Relaxed structures: P63/mmc Ti2GaN(0001) on Pm-3m Cu3Au(100)

9 cells of Ti2GaN(0001) on 5 of Cu3Au(100), with [1-100] along [011]; the film is strained by +1.6% and −2.2% in the plane and +0.3% along its normal. The learned potential PET-MAD placed the film on the substrate, for up to three pairs of terminations. DFT then relaxed up to 6 Å on each side of the interface, with the rest of the substrate held and the rest of the film rigid, and the same atoms of each slab alone.

The interface (20 Au, 60 Cu, 18 Ga, 18 N and 36 Ti atoms), relaxed in r2SCAN+rVV10:
152
Lattice="3.726 3.726 0 -11.1779 7.4519 0 0 0 40.32" pbc="T T F"
Au -3.728 3.723 7.105
Au -0.002 3.723 7.105
Au 3.724 3.723 7.105
Au -7.454 7.449 7.105
Au -3.728 7.449 7.105
Cu -1.863 1.86 7.242
Cu -5.588 5.586 7.242
Cu -1.863 5.586 7.242
Cu -9.314 9.312 7.242
Cu -5.588 9.312 7.242
Cu 0.003 1.861 8.963
Cu -1.863 3.723 8.963
Cu 1.863 3.723 8.963
Cu -7.449 5.587 8.963
Cu -3.723 5.587 8.963
Cu 0.003 5.587 8.963
Cu -9.315 7.449 8.963
Cu -5.589 7.449 8.963
Cu -1.863 7.449 8.963
Cu -7.449 9.313 8.963
Cu -1.864 1.862 10.813
Cu 1.862 1.862 10.813
Au -3.727 3.725 10.824
Au -0.001 3.725 10.824
Au 3.725 3.725 10.824
Cu -5.59 5.588 10.813
Cu -1.864 5.588 10.813
Au -7.453 7.452 10.824
Au -3.727 7.451 10.824
Cu -5.59 9.314 10.813
Cu 0 1.863 12.666
Cu -5.589 3.726 12.666
Cu -1.863 3.726 12.666
Cu 1.863 3.726 12.666
Cu -7.452 5.589 12.666
Cu -3.726 5.589 12.666
Cu 0 5.589 12.666
Cu -9.315 7.452 12.666
Cu -5.589 7.452 12.666
Cu -7.452 9.315 12.666
Au 0 0 14.529
Cu -1.863 1.863 14.529
Cu 1.863 1.863 14.529
Au -3.726 3.726 14.529
Au 0 3.726 14.529
Cu -5.589 5.589 14.529
Cu -1.863 5.589 14.529
Au -7.452 7.452 14.529
Au -3.726 7.452 14.529
Cu -5.589 9.315 14.529
Cu -0.005 1.855 16.381
Cu -5.573 3.739 16.38
Cu -1.874 3.716 16.389
Cu 1.865 3.726 16.377
Cu -7.444 5.603 16.378
Cu -3.734 5.575 16.389
Cu 0.007 5.6 16.384
Cu -5.6 7.444 16.387
Cu -9.315 7.451 16.387
Cu -7.459 9.305 16.387
Cu 1.848 1.856 18.229
Au 0 3.729 18.209
Cu -1.863 5.592 18.191
Au -3.712 7.465 18.194
Cu -5.592 9.305 18.204
Au -7.46 11.164 18.234
Cu -1.865 1.854 18.252
Au -3.732 3.716 18.281
Cu -5.584 5.595 18.277
Au -7.466 7.445 18.265
Cu -0.092 1.912 20.107
Cu 1.886 3.607 20.12
Cu -1.852 3.811 20.109
Cu 0.02 5.518 20.133
Cu -7.54 5.578 20.13
Cu -3.673 5.644 20.104
Cu -5.522 7.436 20.101
Cu -1.901 7.422 20.134
Cu -9.387 7.505 20.13
Cu -7.369 9.28 20.12
Ti -0.429 0.507 22.201
Ti -2.517 2.599 22.23
Ti 0.327 3.48 22.185
Ti -4.603 4.684 22.233
Ti -1.717 5.532 22.19
Ti -6.705 6.782 22.221
Ti -3.765 7.578 22.178
Ti -8.776 8.858 22.22
Ti -5.82 9.631 22.203
N 1.62 4.684 23.349
N -6.257 5.115 23.344
N 0.769 1.804 23.358
N -4.18 3.036 23.352
N -1.296 3.871 23.374
N -3.36 5.936 23.375
N -8.336 7.187 23.361
N -5.424 7.997 23.371
N -7.491 10.063 23.371
Ti -0.871 2.206 24.507
Ti 2.019 3.041 24.507
Ti -2.942 4.28 24.512
Ti -0.046 5.109 24.507
Ti -7.908 5.52 24.507
Ti -5.013 6.352 24.508
Ti -2.115 7.18 24.506
Ti -9.981 7.59 24.511
Ti -7.085 8.421 24.513
Ga -0.476 0.537 26.669
Ga -2.546 2.607 26.669
Ga 0.352 3.435 26.669
Ga -4.616 4.677 26.669
Ga -1.718 5.505 26.669
Ga -6.686 6.747 26.669
Ga -3.788 7.575 26.669
Ga -8.756 8.817 26.669
Ga -5.858 9.645 26.669
Ti -0.885 2.199 28.805
Ti 2.013 3.027 28.805
Ti -2.955 4.269 28.805
Ti -0.057 5.097 28.805
Ti -7.922 5.511 28.805
Ti -5.025 6.339 28.805
Ti -2.127 7.167 28.805
Ti -9.992 7.581 28.805
Ti -7.094 8.409 28.805
N 0.776 1.791 29.963
N -4.192 3.033 29.963
N -1.294 3.861 29.963
N 1.604 4.689 29.963
N -6.262 5.103 29.963
N -3.364 5.93 29.963
N -8.332 7.173 29.963
N -5.434 8.001 29.963
N -7.504 10.07 29.963
Ti -0.46 0.552 31.118
Ti -2.53 2.623 31.118
Ti 0.368 3.45 31.118
Ti -4.6 4.692 31.118
Ti -1.702 5.52 31.118
Ti -6.67 6.762 31.118
Ti -3.772 7.59 31.118
Ti -8.74 8.832 31.118
Ti -5.842 9.66 31.118
Ga -0.86 2.215 33.279
Ga 2.038 3.043 33.279
Ga -2.93 4.285 33.279
Ga -0.032 5.113 33.279
Ga -7.898 5.527 33.279
Ga -5 6.355 33.279
Ga -2.102 7.183 33.279
Ga -9.968 7.597 33.279
Ga -7.07 8.425 33.279

The strained slab of P63/mmc Ti2GaN(0001) alone (18 Ga, 18 N and 36 Ti atoms), relaxed in r2SCAN+rVV10:
72
Lattice="3.726 3.726 0 -11.1779 7.4519 0 0 0 25.6" pbc="T T F"
Ti -0.463 0.549 7.276
Ti -2.533 2.619 7.276
Ti 0.365 3.447 7.277
Ti -4.602 4.689 7.276
Ti -1.705 5.517 7.276
Ti -6.672 6.759 7.277
Ti -3.775 7.587 7.276
Ti -8.743 8.829 7.276
Ti -5.845 9.657 7.277
N 0.778 1.788 8.399
N -4.19 3.03 8.399
N -1.292 3.858 8.399
N 1.606 4.686 8.399
N -6.26 5.1 8.399
N -3.362 5.928 8.399
N -8.33 7.17 8.399
N -5.432 7.998 8.399
N -7.502 10.068 8.399
Ti -0.879 2.201 9.548
Ti 2.019 3.029 9.548
Ti -2.949 4.271 9.548
Ti -0.051 5.099 9.548
Ti -7.917 5.513 9.548
Ti -5.019 6.341 9.548
Ti -2.121 7.169 9.548
Ti -9.987 7.583 9.548
Ti -7.089 8.411 9.548
Ga -0.476 0.534 11.713
Ga -2.546 2.604 11.713
Ga 0.352 3.432 11.713
Ga -4.616 4.674 11.713
Ga -1.718 5.502 11.713
Ga -6.686 6.744 11.713
Ga -3.788 7.572 11.713
Ga -8.756 8.814 11.713
Ga -5.858 9.642 11.713
Ti -0.885 2.197 13.848
Ti 2.013 3.024 13.848
Ti -2.955 4.266 13.848
Ti -0.057 5.095 13.848
Ti -7.922 5.508 13.848
Ti -5.024 6.336 13.848
Ti -2.127 7.164 13.848
Ti -9.992 7.579 13.848
Ti -7.094 8.406 13.848
N 0.776 1.788 15.006
N -4.192 3.03 15.006
N -1.294 3.858 15.006
N 1.604 4.686 15.006
N -6.262 5.1 15.006
N -3.364 5.928 15.006
N -8.332 7.17 15.006
N -5.434 7.998 15.006
N -7.504 10.068 15.006
Ti -0.46 0.55 16.162
Ti -2.53 2.62 16.162
Ti 0.368 3.448 16.162
Ti -4.6 4.69 16.162
Ti -1.702 5.518 16.162
Ti -6.67 6.76 16.162
Ti -3.772 7.588 16.162
Ti -8.74 8.83 16.162
Ti -5.842 9.658 16.162
Ga -0.86 2.212 18.322
Ga 2.038 3.04 18.322
Ga -2.93 4.282 18.322
Ga -0.032 5.11 18.322
Ga -7.898 5.524 18.322
Ga -5 6.352 18.322
Ga -2.102 7.18 18.322
Ga -9.968 7.594 18.322
Ga -7.07 8.422 18.322

The interface (20 Au, 60 Cu, 18 Ga, 18 N and 36 Ti atoms), relaxed in r2SCAN+rVV10:
152
Lattice="3.726 3.726 0 -11.1779 7.4519 0 0 0 40.32" pbc="T T F"
Cu -0.002 1.86 7.08
Cu -1.865 3.721 7.081
Cu 1.86 3.721 7.081
Cu -7.454 5.586 7.08
Cu -3.728 5.586 7.08
Cu -0.002 5.586 7.08
Cu -9.317 7.447 7.081
Cu -5.591 7.447 7.081
Cu -1.865 7.447 7.081
Cu -7.454 9.312 7.08
Cu -1.865 1.862 8.878
Cu 1.861 1.862 8.878
Au -3.727 3.726 8.886
Au -0.001 3.726 8.886
Au 3.725 3.726 8.886
Cu -5.591 5.588 8.878
Cu -1.865 5.588 8.878
Au -7.453 7.452 8.886
Au -3.727 7.452 8.886
Cu -5.591 9.314 8.878
Cu -0.009 1.862 10.745
Cu -1.865 3.724 10.746
Cu 1.861 3.724 10.746
Cu -7.461 5.588 10.745
Cu -3.735 5.588 10.745
Cu -0.009 5.588 10.745
Cu -9.317 7.45 10.746
Cu -5.591 7.45 10.746
Cu -1.865 7.45 10.746
Cu -7.461 9.314 10.745
Au 0 0 12.597
Cu -1.863 1.863 12.597
Cu 1.863 1.863 12.597
Au -3.726 3.726 12.597
Au 0 3.726 12.597
Cu -5.589 5.589 12.597
Cu -1.863 5.589 12.597
Au -7.452 7.452 12.597
Au -3.726 7.452 12.597
Cu -5.589 9.315 12.597
Cu 0 1.863 14.46
Cu -5.589 3.726 14.46
Cu -1.863 3.726 14.46
Cu 1.863 3.726 14.46
Cu -7.452 5.589 14.46
Cu -3.726 5.589 14.46
Cu 0 5.589 14.46
Cu -9.315 7.452 14.46
Cu -5.589 7.452 14.46
Cu -7.452 9.315 14.46
Au 0.002 0.001 16.311
Cu -1.865 1.864 16.32
Au -3.732 3.717 16.317
Au 0.001 3.728 16.311
Cu -5.587 5.59 16.323
Cu -1.863 5.587 16.313
Au -7.46 7.445 16.317
Au -3.717 7.462 16.306
Cu -9.314 9.312 16.32
Cu -5.592 9.316 16.313
Cu -3.716 5.6 18.136
Cu -5.578 7.461 18.135
Cu -0.01 1.871 18.155
Cu -1.868 3.738 18.157
Cu 1.87 3.712 18.156
Cu -7.465 5.585 18.182
Cu -0.003 5.571 18.184
Cu -9.331 7.45 18.185
Cu -1.868 7.436 18.184
Cu -7.443 9.309 18.156
Cu -1.899 1.894 19.987
Cu -5.576 5.599 19.968
Cu -1.853 5.557 20.031
Cu -9.281 9.279 19.991
Cu -5.621 9.326 20.028
Au 0.025 3.681 20.071
Au -3.734 3.763 20.054
Au 3.682 3.751 20.071
Au -7.412 7.442 20.054
Au -3.745 7.436 20.077
Ti -1.562 3.475 22.234
Ti -3.586 5.531 22.227
Ti -5.645 7.59 22.227
Ti -7.702 9.613 22.235
Ti 0.547 1.425 22.261
Ti 1.427 4.27 22.261
Ti -6.462 4.714 22.279
Ti -0.68 6.303 22.28
Ti -8.599 6.771 22.278
N -1.098 1.813 23.399
N 1.815 2.624 23.401
N -3.182 3.868 23.413
N -0.262 4.678 23.4
N -5.229 5.946 23.41
N -2.333 6.767 23.386
N -10.223 7.187 23.4
N -7.307 7.993 23.414
N -4.408 8.841 23.385
Ti 0.142 3.042 24.544
Ti 3.045 3.865 24.544
Ti -4.821 4.283 24.55
Ti -6.891 6.354 24.55
Ti -3.994 7.18 24.539
Ti -2.748 2.211 24.556
Ti -1.926 5.112 24.557
Ti -8.963 8.427 24.557
Ti -6.062 9.248 24.556
Ga 0.545 1.37 26.711
Ga -1.525 3.44 26.711
Ga 1.373 4.268 26.711
Ga -6.493 4.682 26.711
Ga -3.595 5.51 26.711
Ga -0.697 6.338 26.711
Ga -8.563 6.752 26.711
Ga -5.665 7.58 26.711
Ga -7.735 9.65 26.711
Ti -2.762 2.204 28.846
Ti 0.136 3.032 28.846
Ti 3.034 3.86 28.846
Ti -4.832 4.274 28.846
Ti -1.934 5.102 28.846
Ti -6.902 6.344 28.846
Ti -4.004 7.172 28.846
Ti -8.972 8.414 28.846
Ti -6.074 9.242 28.846
N -1.101 1.795 30.005
N 1.797 2.623 30.005
N -3.171 3.865 30.005
N -0.273 4.693 30.005
N -5.241 5.935 30.005
N -2.343 6.763 30.005
N -10.209 7.177 30.005
N -7.311 8.005 30.005
N -4.413 8.833 30.005
Ti 0.56 1.385 31.16
Ti -1.51 3.455 31.16
Ti 1.388 4.283 31.16
Ti -6.477 4.697 31.16
Ti -3.579 5.525 31.16
Ti -0.682 6.353 31.16
Ti -8.547 6.767 31.16
Ti -5.649 7.595 31.16
Ti -7.719 9.665 31.16
Ga -2.737 2.22 33.32
Ga 0.161 3.048 33.32
Ga 3.059 3.876 33.32
Ga -4.807 4.29 33.32
Ga -1.909 5.118 33.32
Ga -6.877 6.36 33.32
Ga -3.979 7.188 33.32
Ga -8.947 8.43 33.32
Ga -6.049 9.258 33.32
